Relaxed surfaces of Ni4B3 (C2/c)

Miller indices refer to the conventional cell with roughly a = 6.4 Å, b = 4.9 Å, c = 7.8 Å, beta = 103.3°. A slab's termination, or an adsorbate's site, needn't be the most stable one. Unless it was free, the lattice is the bulk crystal's, which may come from another functional.

A (11-2) slab with H added as an adsorbate (36 B, 1 H and 48 Ni atoms), relaxed in RPBE with the first 42 atoms held:
85
Lattice="8.0921 0 0 -0.7625 10.3176 0 0 0 23.1075" pbc="T T F"
Ni 1.999 4.597 5.954
Ni 6.045 4.597 5.954
Ni -0.036 3.187 6.616
Ni 4.01 3.187 6.616
Ni 0.034 6.05 6.553
Ni 4.08 6.05 6.553
B 2.082 6.437 6.766
B 6.128 6.437 6.766
B 1.032 7.845 6.765
B 5.078 7.845 6.765
Ni 3.062 8.25 6.995
Ni 7.108 8.25 6.995
B 2.026 2.944 7.09
B 6.072 2.944 7.09
B 2.984 1.494 7.612
B 7.03 1.494 7.612
B 3.046 4.651 7.614
B 7.092 4.651 7.614
Ni 1.089 9.594 7.854
Ni 5.136 9.594 7.854
B 3.076 10.226 7.898
B 7.122 10.226 7.898
Ni 0.947 1.596 8.179
Ni 4.993 1.596 8.179
Ni 1.031 4.511 8.459
Ni 5.077 4.511 8.459
Ni 0.962 7.227 8.729
Ni 5.008 7.227 8.729
Ni 3.005 3.101 9.039
Ni 7.051 3.101 9.039
Ni 2.995 5.745 9.382
Ni 7.041 5.745 9.382
Ni 3.038 8.7 9.423
Ni 7.084 8.7 9.423
B 0.858 0.115 9.6
B 4.904 0.115 9.6
Ni 2.86 0.703 9.76
Ni 6.906 0.703 9.76
B 0.956 5.692 10.105
B 5.002 5.692 10.105
B 1.065 8.873 10.095
B 5.111 8.873 10.095
B 1.889 4.074 10.508
B 5.925 4.065 10.511
B 6.028 7.247 10.513
B 1.994 7.27 10.503
Ni 4.895 1.921 10.85
Ni 0.848 1.91 10.855
B 2.852 2.513 11
B 6.895 2.505 11.011
Ni -0.084 4.237 11.167
Ni 3.956 4.245 11.193
Ni -0.054 7.182 11.224
Ni 3.998 7.219 11.218
Ni -0.043 9.828 11.593
Ni 3.968 9.842 11.567
Ni 1.997 5.728 11.87
Ni 6.035 5.693 11.875
Ni 5.965 8.458 12.144
Ni 1.893 8.366 12.236
Ni 2.769 1.04 12.421
Ni 6.83 1.011 12.433
B -0.129 2.725 12.703
B 3.913 2.723 12.72
Ni 1.86 3.361 12.742
Ni 5.898 3.335 12.766
B 0.742 1.149 12.974
B 4.778 1.134 12.986
B -0.118 8.246 12.977
B 3.944 8.302 12.994
B 0.944 10.014 13.499
B 4.981 9.999 13.508
Ni -0.104 4.709 13.578
Ni 3.906 4.685 13.647
B 0.865 6.602 13.628
B 1.89 5.14 13.825
B 5.957 5.071 13.852
Ni 6.924 6.866 14.046
Ni 7.05 9.75 14.042
Ni 2.999 9.775 13.99
B 4.895 6.413 14.117
Ni 2.916 6.909 14.098
Ni 4.98 8.335 14.649
Ni 0.895 8.403 14.69
H -0.433 9.089 15.42

A (11-2) slab with H added as an adsorbate (36 B, 1 H and 48 Ni atoms), relaxed in RPBE with the first 42 atoms held:
85
Lattice="8.0921 0 0 -0.7625 10.3176 0 0 0 23.1075" pbc="T T F"
Ni 1.999 4.597 5.954
Ni 6.045 4.597 5.954
Ni -0.036 3.187 6.616
Ni 4.01 3.187 6.616
Ni 0.034 6.05 6.553
Ni 4.08 6.05 6.553
B 2.082 6.437 6.766
B 6.128 6.437 6.766
B 1.032 7.845 6.765
B 5.078 7.845 6.765
Ni 3.062 8.25 6.995
Ni 7.108 8.25 6.995
B 2.026 2.944 7.09
B 6.072 2.944 7.09
B 2.984 1.494 7.612
B 7.03 1.494 7.612
B 3.046 4.651 7.614
B 7.092 4.651 7.614
Ni 1.089 9.594 7.854
Ni 5.136 9.594 7.854
B 3.076 10.226 7.898
B 7.122 10.226 7.898
Ni 0.947 1.596 8.179
Ni 4.993 1.596 8.179
Ni 1.031 4.511 8.459
Ni 5.077 4.511 8.459
Ni 0.962 7.227 8.729
Ni 5.008 7.227 8.729
Ni 3.005 3.101 9.039
Ni 7.051 3.101 9.039
Ni 2.995 5.745 9.382
Ni 7.041 5.745 9.382
Ni 3.038 8.7 9.423
Ni 7.084 8.7 9.423
B 0.858 0.115 9.6
B 4.904 0.115 9.6
Ni 2.86 0.703 9.76
Ni 6.906 0.703 9.76
B 0.956 5.692 10.105
B 5.002 5.692 10.105
B 1.065 8.873 10.095
B 5.111 8.873 10.095
B 1.876 4.071 10.511
B 5.93 4.07 10.51
B 1.986 7.246 10.515
B 6.037 7.257 10.493
Ni 0.849 1.935 10.835
Ni 4.895 1.92 10.847
B 2.851 2.515 11.004
B 6.896 2.513 11.005
Ni -0.093 4.248 11.193
Ni 3.959 4.241 11.174
Ni -0.047 7.216 11.211
Ni 3.992 7.18 11.24
Ni 3.986 9.838 11.578
Ni -0.059 9.865 11.572
Ni 1.985 5.696 11.879
Ni 6.042 5.728 11.87
Ni 1.911 8.457 12.137
Ni 5.958 8.412 12.155
Ni 2.771 1.02 12.4
Ni 6.805 1.033 12.424
B -0.139 2.723 12.711
B 3.918 2.719 12.706
Ni 5.906 3.357 12.749
Ni 1.854 3.335 12.766
B 4.777 1.148 13.002
B 0.733 1.16 12.99
B -0.106 8.321 12.969
B 3.939 8.271 12.996
B 4.956 10.016 13.534
Ni -0.129 4.679 13.644
Ni 3.942 4.703 13.587
B 0.926 10.083 13.612
B 4.916 6.577 13.665
B 5.947 5.127 13.826
B 1.921 5.07 13.855
Ni 2.896 6.876 14.049
Ni 6.985 6.905 14.05
Ni 3.004 9.768 14.008
Ni 7.014 9.762 13.982
B 0.867 6.414 14.093
Ni 0.937 8.326 14.646
Ni 5.006 8.353 14.644
H 1.48 9.942 14.908

A (11-2) slab with O2H added as an adsorbate (36 B, 1 H, 48 Ni and 2 O atoms), relaxed in RPBE with the first 42 atoms held:
87
Lattice="8.0921 0 0 -0.7625 10.3176 0 0 0 23.1075" pbc="T T F"
Ni 1.999 4.597 5.954
Ni 6.045 4.597 5.954
Ni -0.036 3.187 6.616
Ni 4.01 3.187 6.616
Ni 0.034 6.05 6.553
Ni 4.08 6.05 6.553
B 2.082 6.437 6.766
B 6.128 6.437 6.766
B 1.032 7.845 6.765
B 5.078 7.845 6.765
Ni 3.062 8.25 6.995
Ni 7.108 8.25 6.995
B 2.026 2.944 7.09
B 6.072 2.944 7.09
B 2.984 1.494 7.612
B 7.03 1.494 7.612
B 3.046 4.651 7.614
B 7.092 4.651 7.614
Ni 1.089 9.594 7.854
Ni 5.136 9.594 7.854
B 3.076 10.226 7.898
B 7.122 10.226 7.898
Ni 0.947 1.596 8.179
Ni 4.993 1.596 8.179
Ni 1.031 4.511 8.459
Ni 5.077 4.511 8.459
Ni 0.962 7.227 8.729
Ni 5.008 7.227 8.729
Ni 3.005 3.101 9.039
Ni 7.051 3.101 9.039
Ni 2.995 5.745 9.382
Ni 7.041 5.745 9.382
Ni 3.038 8.7 9.423
Ni 7.084 8.7 9.423
B 0.858 0.115 9.6
B 4.904 0.115 9.6
Ni 2.86 0.703 9.76
Ni 6.906 0.703 9.76
B 0.956 5.692 10.105
B 5.002 5.692 10.105
B 1.065 8.873 10.095
B 5.111 8.873 10.095
B 1.877 4.082 10.516
B 5.915 4.067 10.504
B 1.993 7.235 10.51
B 6.024 7.253 10.508
Ni 0.847 1.93 10.822
Ni 4.894 1.942 10.827
B 2.851 2.51 10.992
B 6.891 2.516 11.007
Ni -0.092 4.238 11.157
Ni 3.933 4.257 11.171
Ni 3.989 7.192 11.238
Ni -0.058 7.188 11.257
Ni -0.06 9.863 11.571
Ni 3.963 9.866 11.56
Ni 6.038 5.704 11.862
Ni 1.916 5.744 11.97
Ni 1.906 8.431 12.148
Ni 5.949 8.48 12.122
Ni 2.75 1.049 12.431
Ni 6.799 1.046 12.422
B -0.13 2.737 12.682
B 3.904 2.742 12.704
Ni 1.861 3.357 12.701
Ni 5.884 3.352 12.757
B 0.717 1.164 13.002
B 4.765 1.162 12.988
B -0.119 8.336 12.997
B 3.955 8.336 12.982
Ni -0.152 4.771 13.522
B 0.834 6.695 13.494
B 0.904 10.03 13.532
B 4.95 10.023 13.501
Ni 3.938 4.758 13.553
B 5.947 5.13 13.831
B 4.902 6.522 13.948
Ni 6.917 6.947 14.03
Ni 2.925 6.97 14.03
Ni 2.975 9.785 13.99
Ni 7.008 9.787 13.995
B 1.898 5.085 14.102
Ni 0.943 8.378 14.656
Ni 4.976 8.391 14.67
H 2.463 3.175 15.362
O 1.465 4.851 15.436
O 2.12 3.691 16.13

A (11-2) slab with O2H added as an adsorbate (36 B, 1 H, 48 Ni and 2 O atoms), relaxed in RPBE with the first 42 atoms held:
87
Lattice="8.0921 0 0 -0.7625 10.3176 0 0 0 23.1075" pbc="T T F"
Ni 1.999 4.597 5.954
Ni 6.045 4.597 5.954
Ni -0.036 3.187 6.616
Ni 4.01 3.187 6.616
Ni 0.034 6.05 6.553
Ni 4.08 6.05 6.553
B 2.082 6.437 6.766
B 6.128 6.437 6.766
B 1.032 7.845 6.765
B 5.078 7.845 6.765
Ni 3.062 8.25 6.995
Ni 7.108 8.25 6.995
B 2.026 2.944 7.09
B 6.072 2.944 7.09
B 2.984 1.494 7.612
B 7.03 1.494 7.612
B 3.046 4.651 7.614
B 7.092 4.651 7.614
Ni 1.089 9.594 7.854
Ni 5.136 9.594 7.854
B 3.076 10.226 7.898
B 7.122 10.226 7.898
Ni 0.947 1.596 8.179
Ni 4.993 1.596 8.179
Ni 1.031 4.511 8.459
Ni 5.077 4.511 8.459
Ni 0.962 7.227 8.729
Ni 5.008 7.227 8.729
Ni 3.005 3.101 9.039
Ni 7.051 3.101 9.039
Ni 2.995 5.745 9.382
Ni 7.041 5.745 9.382
Ni 3.038 8.7 9.423
Ni 7.084 8.7 9.423
B 0.858 0.115 9.6
B 4.904 0.115 9.6
Ni 2.86 0.703 9.76
Ni 6.906 0.703 9.76
B 0.956 5.692 10.105
B 5.002 5.692 10.105
B 1.065 8.873 10.095
B 5.111 8.873 10.095
B 1.891 4.075 10.509
B 5.92 4.071 10.506
B 6.029 7.245 10.515
B 1.989 7.27 10.503
Ni 4.896 1.928 10.833
Ni 0.844 1.907 10.86
B 2.849 2.511 11.006
B 6.894 2.514 11.003
Ni -0.082 4.235 11.163
Ni 3.952 4.248 11.194
Ni 3.994 7.222 11.208
Ni -0.051 7.181 11.253
Ni -0.056 9.808 11.561
Ni 3.938 9.852 11.584
Ni 1.999 5.733 11.866
Ni 6.041 5.687 11.873
Ni 5.952 8.457 12.13
Ni 1.917 8.386 12.244
Ni 2.749 1.035 12.431
Ni 6.817 1.026 12.416
B -0.126 2.722 12.71
B 3.899 2.723 12.704
Ni 1.855 3.37 12.738
Ni 5.891 3.328 12.765
B 0.731 1.114 12.975
B 4.782 1.161 12.968
B 3.928 8.309 12.973
B -0.058 8.247 13.059
B 0.903 9.932 13.42
B 4.983 9.994 13.468
Ni -0.113 4.709 13.565
B 0.859 6.657 13.624
Ni 3.902 4.666 13.658
B 1.865 5.158 13.814
B 5.96 5.053 13.854
Ni 6.902 6.861 14.043
Ni 7.016 9.748 13.982
Ni 2.945 6.884 14.081
Ni 3.031 9.823 14.057
B 4.896 6.363 14.194
Ni 4.996 8.31 14.601
Ni 0.959 8.412 14.797
O 2.598 10.161 16.075
H 3.002 0.736 16.255
O 1.34 9.323 16.328

A (11-2) slab (36 B and 48 Ni atoms), relaxed in RPBE with the first 42 atoms held:
84
Lattice="8.0921 0 0 -0.7625 10.3176 0 0 0 23.1075" pbc="T T F"
Ni 1.999 4.597 5.954
Ni 6.045 4.597 5.954
Ni -0.036 3.187 6.616
Ni 4.01 3.187 6.616
Ni 0.034 6.05 6.553
Ni 4.08 6.05 6.553
B 2.082 6.437 6.766
B 6.128 6.437 6.766
B 1.032 7.845 6.765
B 5.078 7.845 6.765
Ni 3.062 8.25 6.995
Ni 7.108 8.25 6.995
B 2.026 2.944 7.09
B 6.072 2.944 7.09
B 2.984 1.494 7.612
B 7.03 1.494 7.612
B 3.046 4.651 7.614
B 7.092 4.651 7.614
Ni 1.089 9.594 7.854
Ni 5.136 9.594 7.854
B 3.076 10.226 7.898
B 7.122 10.226 7.898
Ni 0.947 1.596 8.179
Ni 4.993 1.596 8.179
Ni 1.031 4.511 8.459
Ni 5.077 4.511 8.459
Ni 0.962 7.227 8.729
Ni 5.008 7.227 8.729
Ni 3.005 3.101 9.039
Ni 7.051 3.101 9.039
Ni 2.995 5.745 9.382
Ni 7.041 5.745 9.382
Ni 3.038 8.7 9.423
Ni 7.084 8.7 9.423
B 0.858 0.115 9.6
B 4.904 0.115 9.6
Ni 2.86 0.703 9.76
Ni 6.906 0.703 9.76
B 0.956 5.692 10.105
B 5.002 5.692 10.105
B 1.065 8.873 10.095
B 5.111 8.873 10.095
B 1.885 4.069 10.51
B 5.921 4.069 10.512
B 6.032 7.245 10.513
B 1.991 7.26 10.495
Ni 4.895 1.932 10.841
Ni 0.848 1.919 10.852
B 2.851 2.511 11.009
B 6.896 2.511 11.009
Ni -0.087 4.239 11.171
Ni 3.951 4.248 11.195
Ni -0.054 7.183 11.246
Ni 4 7.213 11.213
Ni -0.048 9.835 11.577
Ni 3.968 9.856 11.562
Ni 1.99 5.729 11.869
Ni 6.034 5.696 11.878
Ni 5.956 8.462 12.129
Ni 1.913 8.403 12.171
Ni 2.751 1.035 12.438
Ni 6.809 1.029 12.427
B -0.127 2.722 12.708
B 3.907 2.72 12.709
Ni 1.858 3.363 12.746
Ni 5.895 3.341 12.763
B 0.718 1.125 13.004
B 4.768 1.139 12.99
B -0.108 8.278 13.009
B 3.935 8.318 12.974
B 0.914 10 13.533
B 4.96 10.003 13.504
Ni -0.11 4.71 13.582
Ni 3.915 4.683 13.648
B 0.858 6.595 13.633
B 1.891 5.139 13.824
B 5.964 5.074 13.855
Ni 2.983 9.767 13.993
Ni 7.016 9.75 13.993
B 4.904 6.411 14.119
Ni 2.932 6.9 14.067
Ni 6.928 6.884 14.057
Ni 4.976 8.333 14.637
Ni 0.954 8.352 14.665

A (11-1) slab with H2O added as an adsorbate (36 B, 2 H, 48 Ni and 1 O atoms), relaxed in r2SCAN with the first 44 atoms held:
87
Lattice="7.9557 0 0 0.2374 8.1602 0 0 0 23.6559" pbc="T T F"
Ni 1.919 3.165 5.834
Ni 5.897 3.165 5.834
Ni 3.911 1.616 6.021
Ni 7.888 1.616 6.021
Ni 2.032 5.739 6.016
Ni 6.01 5.739 6.016
B 3.989 6.331 6.227
B 7.966 6.331 6.227
B 1.958 1.261 6.366
B 5.936 1.261 6.366
B 3.145 7.886 6.385
B 7.123 7.886 6.385
Ni 3.965 4.387 6.814
Ni 7.943 4.387 6.814
Ni 1.151 7.814 6.974
Ni 5.129 7.814 6.974
B 2.995 2.681 7.428
B 6.973 2.681 7.428
B 1.989 4.272 7.506
B 5.967 4.272 7.506
B 1.053 5.908 7.76
B 5.031 5.908 7.76
Ni 0.991 2.374 8.118
Ni 4.969 2.374 8.118
Ni 3.057 6.446 8.116
Ni 7.034 6.446 8.116
Ni 2.933 0.779 8.225
Ni 6.911 0.779 8.225
Ni 0.972 4.63 9.309
Ni 4.95 4.63 9.309
Ni 2.924 3.015 9.491
Ni 6.902 3.015 9.491
Ni 1.052 7.101 9.508
Ni 5.03 7.101 9.508
B 3.03 7.66 9.799
B 7.008 7.66 9.799
B 1.881 1.141 9.965
B 5.859 1.141 9.965
B 0.932 2.742 10.129
B 4.91 2.742 10.129
Ni 3.897 1.039 10.603
Ni 7.875 1.039 10.603
Ni 2.968 5.755 10.553
Ni 6.946 5.755 10.553
B 1.956 4.053 11.035
B 5.935 4.052 11.031
B 1.005 5.652 11.188
B 4.985 5.653 11.188
B 4.073 7.293 11.355
B 8.05 7.292 11.355
Ni 2.072 7.853 11.645
Ni 6.048 7.854 11.643
Ni 3.942 3.78 11.665
Ni 7.923 3.777 11.673
Ni 1.917 2.163 11.846
Ni 5.896 2.163 11.845
Ni 3.939 6.014 12.925
Ni 7.909 6.008 12.926
Ni 3.805 0.345 13.04
Ni 7.778 0.337 13.033
Ni 5.877 4.414 13.043
Ni 1.899 4.402 13.06
B 1.831 0.887 13.389
B 5.811 0.884 13.392
B 4.879 2.521 13.647
B 0.905 2.541 13.673
B 3.874 4.113 13.727
B 7.875 4.107 13.762
Ni 1.975 7.136 14.175
Ni 5.95 7.142 14.175
Ni 2.905 2.403 14.335
Ni 6.875 2.4 14.34
B 0.93 5.515 14.749
B 4.912 5.533 14.787
B 3.959 7.067 14.77
B 7.94 7.069 14.763
B 2.876 0.459 14.937
B 6.849 0.46 14.935
Ni 0.849 1.032 15.119
Ni 4.832 1.055 15.14
Ni 2.967 5.187 15.133
Ni 6.931 5.193 15.137
Ni 4.953 3.629 15.319
Ni 0.956 3.622 15.402
H 2.382 2.906 17.245
O 1.499 3.288 17.372
H 0.954 2.573 17.722

A (11-1) slab with NH3 added as an adsorbate (36 B, 3 H, 1 N and 48 Ni atoms), relaxed in r2SCAN with the first 44 atoms held:
88
Lattice="7.9557 0 0 0.2374 8.1602 0 0 0 23.6559" pbc="T T F"
Ni 1.919 3.165 5.834
Ni 5.897 3.165 5.834
Ni 3.911 1.616 6.021
Ni 7.888 1.616 6.021
Ni 2.032 5.739 6.016
Ni 6.01 5.739 6.016
B 3.989 6.331 6.227
B 7.966 6.331 6.227
B 1.958 1.261 6.366
B 5.936 1.261 6.366
B 3.145 7.886 6.385
B 7.123 7.886 6.385
Ni 3.965 4.387 6.814
Ni 7.943 4.387 6.814
Ni 1.151 7.814 6.974
Ni 5.129 7.814 6.974
B 2.995 2.681 7.428
B 6.973 2.681 7.428
B 1.989 4.272 7.506
B 5.967 4.272 7.506
B 1.053 5.908 7.76
B 5.031 5.908 7.76
Ni 0.991 2.374 8.118
Ni 4.969 2.374 8.118
Ni 3.057 6.446 8.116
Ni 7.034 6.446 8.116
Ni 2.933 0.779 8.225
Ni 6.911 0.779 8.225
Ni 0.972 4.63 9.309
Ni 4.95 4.63 9.309
Ni 2.924 3.015 9.491
Ni 6.902 3.015 9.491
Ni 1.052 7.101 9.508
Ni 5.03 7.101 9.508
B 3.03 7.66 9.799
B 7.008 7.66 9.799
B 1.881 1.141 9.965
B 5.859 1.141 9.965
B 0.932 2.742 10.129
B 4.91 2.742 10.129
Ni 3.897 1.039 10.603
Ni 7.875 1.039 10.603
Ni 2.968 5.755 10.553
Ni 6.946 5.755 10.553
B 5.932 4.049 11.024
B 1.954 4.052 11.022
B 1.006 5.651 11.193
B 4.985 5.655 11.187
B 4.075 7.299 11.362
B 8.055 7.293 11.357
Ni 6.046 7.857 11.649
Ni 3.939 3.776 11.657
Ni 7.917 3.776 11.665
Ni 2.087 7.86 11.654
Ni 1.91 2.167 11.839
Ni 5.898 2.163 11.848
Ni 3.928 6.015 12.925
Ni 7.906 6.018 12.933
Ni 7.788 0.357 13.024
Ni 1.891 4.425 13.028
Ni 5.871 4.427 13.023
Ni 3.827 0.368 13.08
B 1.827 0.889 13.388
B 5.806 0.891 13.424
B 0.89 2.526 13.633
B 4.863 2.489 13.64
B 3.863 4.1 13.706
B 7.84 4.118 13.72
Ni 1.96 7.134 14.18
Ni 5.949 7.124 14.158
Ni 2.882 2.414 14.337
Ni 6.875 2.414 14.331
B 3.939 7.048 14.747
B 0.919 5.531 14.801
B 4.901 5.529 14.796
B 7.922 7.06 14.79
B 2.857 0.456 14.921
B 6.864 0.452 14.894
Ni 0.853 1.061 15.127
Ni 2.947 5.165 15.126
Ni 6.923 5.165 15.135
Ni 4.815 1.038 15.23
Ni 0.96 3.625 15.313
Ni 4.931 3.63 15.297
N 4.853 0.973 17.227
H 4.841 0.004 17.528
H 4.047 1.44 17.626
H 5.694 1.408 17.588

A (001) slab with H2O added as an adsorbate (36 B, 2 H, 48 Ni and 1 O atoms), relaxed in r2SCAN with the first 42 atoms held:
87
Lattice="-4.9916 3.8465 0 -1.9504 -7.693 0 0 0 28.1146" pbc="T T F"
B -6.823 -3.54 5.865
B -2.845 -3.54 5.865
B -3.859 0.306 5.865
Ni -4.8 -3.975 6.194
Ni -5.814 -0.128 6.194
Ni -1.836 -0.128 6.194
Ni -2.794 -5.559 6.329
Ni -3.808 -1.713 6.329
Ni -4.822 2.134 6.329
B -5.779 -2.194 6.451
B -1.801 -2.194 6.451
B -2.815 1.653 6.451
Ni -6.778 -3.504 7.834
Ni -2.8 -3.504 7.834
Ni -3.814 0.342 7.834
B -4.773 -2.924 8.077
B -0.795 -2.924 8.077
B -1.809 0.923 8.077
Ni -4.805 -5.059 8.406
Ni -5.818 -1.212 8.406
Ni -1.841 -1.212 8.406
B -3.816 -3.655 9.557
B -4.83 0.191 9.557
B -0.852 0.191 9.557
Ni -2.86 -5.472 9.985
Ni -5.808 -3.175 10.047
Ni -1.83 -3.175 10.047
Ni -3.874 -1.626 9.985
Ni -2.843 0.672 10.047
Ni -4.888 2.221 9.985
B -4.852 -4.992 10.475
B -5.866 -1.145 10.475
B -1.888 -1.145 10.475
Ni -3.851 -3.6 11.608
Ni -4.864 0.246 11.608
Ni -0.886 0.246 11.608
B -3.9 -5.694 11.924
B -4.913 -1.848 11.924
B -0.936 -1.848 11.924
Ni -1.887 -5.113 12.24
Ni -2.901 -1.267 12.24
Ni -3.915 2.58 12.24
B -2.974 -6.434 13.381
B -3.984 -2.586 13.381
B -5.002 1.258 13.38
Ni -5.956 -3.045 13.779
Ni -1.981 -3.046 13.794
Ni -2.997 0.801 13.792
Ni -3.945 -4.626 13.87
Ni -4.959 -0.78 13.877
Ni -0.982 -0.778 13.871
B -1.944 -5.1 14.279
B -2.959 -1.25 14.283
B -3.973 2.597 14.277
Ni -3.045 -6.399 15.437
Ni -4.052 -2.562 15.44
Ni -5.07 1.296 15.438
B -6.01 -1.984 15.754
B -2.036 -1.977 15.757
B -3.052 1.865 15.752
Ni -6.087 -4.077 16.017
Ni -2.09 -4.089 16.031
Ni -3.139 -0.237 16.03
B -5.08 -2.762 17.212
B -1.102 -2.769 17.212
B -2.125 1.074 17.21
Ni -4.121 -4.603 17.431
Ni -1.157 -0.758 17.428
Ni -5.128 -0.75 17.519
Ni -2.092 -6.108 17.727
Ni -3.111 -2.257 17.738
Ni -4.122 1.592 17.731
B -6.117 -4.081 18.055
B -2.154 -4.073 18.066
B -3.166 -0.23 18.082
Ni -5.124 -2.786 19.241
Ni -1.152 -2.761 19.237
Ni -2.151 1.079 19.236
B -5.106 -4.868 19.399
B -6.127 -1.019 19.378
B -2.109 -1.004 19.37
Ni -3.119 -4.377 19.681
Ni -4.128 -0.53 19.749
Ni -0.157 -0.501 19.672
O -4.232 -0.177 21.772
H -5.15 0.092 21.912
H -3.707 0.629 21.873

A (001) slab with H2O added as an adsorbate (36 B, 2 H, 48 Ni and 1 O atoms), relaxed in r2SCAN with the first 42 atoms held:
87
Lattice="-4.9916 3.8465 0 -1.9504 -7.693 0 0 0 28.1146" pbc="T T F"
Ni -3.101 -4.371 5.914
Ni -4.115 -0.525 5.914
Ni -0.137 -0.525 5.914
B -5.079 -4.854 6.218
B -6.093 -1.007 6.218
B -2.115 -1.007 6.218
Ni -5.108 -2.77 6.36
Ni -1.13 -2.77 6.36
Ni -2.144 1.076 6.36
B -6.112 -4.074 7.532
B -2.134 -4.074 7.532
B -3.148 -0.228 7.532
Ni -2.079 -6.103 7.886
Ni -3.093 -2.257 7.886
Ni -4.106 1.59 7.886
Ni -4.108 -4.6 8.144
Ni -5.122 -0.753 8.144
Ni -1.144 -0.753 8.144
B -5.066 -2.76 8.396
B -1.088 -2.76 8.396
B -2.102 1.086 8.396
Ni -6.068 -4.083 9.557
Ni -2.091 -4.083 9.557
Ni -3.104 -0.236 9.557
B -6.019 -1.989 9.873
B -2.041 -1.989 9.873
B -3.055 1.858 9.873
Ni -3.04 -6.417 10.189
Ni -4.054 -2.57 10.189
Ni -5.068 1.276 10.189
B -1.95 -5.094 11.323
B -2.963 -1.247 11.323
B -3.977 2.599 11.323
Ni -3.95 -4.633 11.75
Ni -5.969 -3.051 11.813
Ni -1.991 -3.051 11.813
Ni -4.964 -0.786 11.75
Ni -0.986 -0.786 11.75
Ni -3.005 0.796 11.813
B -2.978 -6.436 12.24
B -3.992 -2.589 12.24
B -5.005 1.257 12.24
Ni -1.886 -5.115 13.379
Ni -2.896 -1.271 13.38
Ni -3.912 2.573 13.382
B -3.9 -5.699 13.703
B -0.933 -1.851 13.705
B -4.913 -1.848 13.696
Ni -3.852 -3.601 13.995
Ni -4.85 0.244 13.991
Ni -0.871 0.246 14
B -5.858 -1.121 15.147
B -4.849 -4.966 15.155
B -1.879 -1.115 15.153
Ni -5.805 -3.142 15.536
Ni -1.821 -3.14 15.49
Ni -2.834 0.702 15.507
Ni -2.848 -5.453 15.642
Ni -3.859 -1.612 15.652
Ni -4.872 2.236 15.66
B -3.826 -3.643 16.035
B -4.837 0.201 16.031
B -0.848 0.213 16.054
Ni -4.794 -5.035 17.198
Ni -5.827 -1.18 17.193
Ni -1.831 -1.183 17.195
B -4.769 -2.896 17.504
B -0.771 -2.885 17.499
B -1.789 0.955 17.521
Ni -2.78 -3.443 17.732
Ni -3.802 0.373 17.749
Ni -6.778 -3.498 17.797
B -5.748 -2.167 19.066
Ni -2.782 -5.517 19.181
B -1.776 -2.158 19.151
B -2.8 1.678 19.153
Ni -3.781 -1.678 19.29
Ni -4.8 2.168 19.276
Ni -4.761 -3.944 19.379
Ni -5.794 -0.096 19.39
Ni -1.82 -0.097 19.386
B -2.818 -3.515 19.715
B -3.836 0.336 19.732
B -6.781 -3.489 19.906
O -6.723 -3.188 21.554
H -2.508 -6.469 21.721
H -5.937 -2.62 21.659

A (001) slab with NH3 added as an adsorbate (36 B, 3 H, 1 N and 48 Ni atoms), relaxed in r2SCAN with the first 42 atoms held:
88
Lattice="-4.9916 3.8465 0 -1.9504 -7.693 0 0 0 28.1146" pbc="T T F"
B -6.823 -3.54 5.865
B -2.845 -3.54 5.865
B -3.859 0.306 5.865
Ni -4.8 -3.975 6.194
Ni -5.814 -0.128 6.194
Ni -1.836 -0.128 6.194
Ni -2.794 -5.559 6.329
Ni -3.808 -1.713 6.329
Ni -4.822 2.134 6.329
B -5.779 -2.194 6.451
B -1.801 -2.194 6.451
B -2.815 1.653 6.451
Ni -6.778 -3.504 7.834
Ni -2.8 -3.504 7.834
Ni -3.814 0.342 7.834
B -4.773 -2.924 8.077
B -0.795 -2.924 8.077
B -1.809 0.923 8.077
Ni -4.805 -5.059 8.406
Ni -5.818 -1.212 8.406
Ni -1.841 -1.212 8.406
B -3.816 -3.655 9.557
B -4.83 0.191 9.557
B -0.852 0.191 9.557
Ni -2.86 -5.472 9.985
Ni -5.808 -3.175 10.047
Ni -1.83 -3.175 10.047
Ni -3.874 -1.626 9.985
Ni -2.843 0.672 10.047
Ni -4.888 2.221 9.985
B -4.852 -4.992 10.475
B -5.866 -1.145 10.475
B -1.888 -1.145 10.475
Ni -3.851 -3.6 11.608
Ni -4.864 0.246 11.608
Ni -0.886 0.246 11.608
B -3.9 -5.694 11.924
B -4.913 -1.848 11.924
B -0.936 -1.848 11.924
Ni -1.887 -5.113 12.24
Ni -2.901 -1.267 12.24
Ni -3.915 2.58 12.24
B -2.969 -6.432 13.381
B -3.988 -2.588 13.38
B -5.001 1.259 13.381
Ni -5.958 -3.045 13.794
Ni -1.983 -3.044 13.79
Ni -2.991 0.802 13.776
Ni -3.945 -4.626 13.879
Ni -4.959 -0.777 13.872
Ni -0.981 -0.778 13.871
B -1.945 -5.096 14.282
B -2.958 -1.25 14.276
B -3.971 2.593 14.279
Ni -3.036 -6.409 15.44
Ni -4.056 -2.548 15.44
Ni -5.073 1.296 15.438
B -6.013 -1.975 15.755
B -2.039 -1.981 15.752
B -3.045 1.863 15.751
Ni -6.063 -4.087 16.033
Ni -2.13 -4.081 16.028
Ni -3.124 -0.228 16.013
B -5.08 -2.769 17.217
B -1.114 -2.773 17.211
B -2.117 1.089 17.207
Ni -5.135 -0.758 17.414
Ni -1.159 -0.757 17.418
Ni -4.113 -4.591 17.53
Ni -2.098 -6.102 17.742
Ni -3.11 -2.255 17.741
Ni -4.12 1.586 17.73
B -3.155 -0.236 18.049
B -6.134 -4.072 18.065
B -2.151 -4.075 18.081
Ni -5.133 -2.767 19.246
Ni -1.139 -2.77 19.237
Ni -2.166 1.05 19.238
B -5.125 -4.874 19.378
B -6.086 -1.006 19.357
B -2.147 -1.025 19.398
Ni -4.139 -0.506 19.665
Ni -0.164 -0.533 19.674
Ni -3.135 -4.406 19.76
N -3.076 -4.313 21.741
H -2.954 -3.34 22
H -2.283 -4.84 22.089
H -3.924 -4.663 22.171
